Relaxed structures from a DFT study of the aqueous cleavage of the Ge-Ge bond of GeH(SiH3)2-GeH3 (a cluster model of SiGe) by HF; 3 further explicit waters

They can include metastable forms and fragments. Learned potentials proposed many of the starting structures.

The reactants' complex (1 F, 2 Ge, 17 H, 3 O and 2 Si atoms, singlet), relaxed in B3LYP-D4 in a continuum of water:
25
pbc="F F F"
Si 1.444 1.483 1.735
Ge 1.218 -0.306 0.168
Si 3.372 -1.057 -0.545
Ge -0.013 -2.163 1.167
F -1.862 0.699 -2.994
O -1.543 2.608 -0.971
O -2.569 0.689 0.723
O -2.634 -0.938 -1.396
H 2.286 1.048 2.88
H 0.114 1.892 2.26
H 2.085 2.668 1.105
H 0.439 0.203 -1.064
H 4.141 0.044 -1.184
H 4.145 -1.548 0.627
H 3.249 -2.171 -1.523
H -1.105 -1.652 2.13
H 0.945 -3.074 1.964
H -0.692 -3.013 0.071
H -2.173 -0.027 -2.343
H -1.56 2.036 -1.765
H -0.609 2.842 -0.854
H -1.928 0.405 1.394
H -2.132 1.432 0.239
H -2.613 -0.431 -0.533
H -2.003 -1.668 -1.289

The products' complex (1 F, 2 Ge, 17 H, 3 O and 2 Si atoms, singlet), relaxed in B3LYP-D4 in a continuum of water:
25
pbc="F F F"
Si -0.153 -2.465 0.194
Ge 0.215 -0.973 -1.644
Si 0.948 1.286 -1.32
Ge 2.676 -0.335 2.203
F 1.726 -1.721 -2.426
O -2.859 2.33 -2.108
O -2.002 0.12 -0.624
O -1.575 0.823 1.969
H -0.167 -1.718 1.474
H -1.458 -3.153 0.021
H 0.93 -3.48 0.236
H -0.775 -1.156 -2.811
H 0.647 1.743 0.057
H 0.259 2.177 -2.289
H 2.413 1.363 -1.552
H 2.676 -1.644 3.011
H 2.554 -0.665 0.705
H 3.987 0.431 2.449
H 1.483 0.536 2.633
H -2.542 1.558 -1.585
H -2.061 2.678 -2.532
H -2.75 -0.497 -0.645
H -1.897 0.379 0.327
H -0.65 0.599 2.164
H -1.624 1.784 2.093
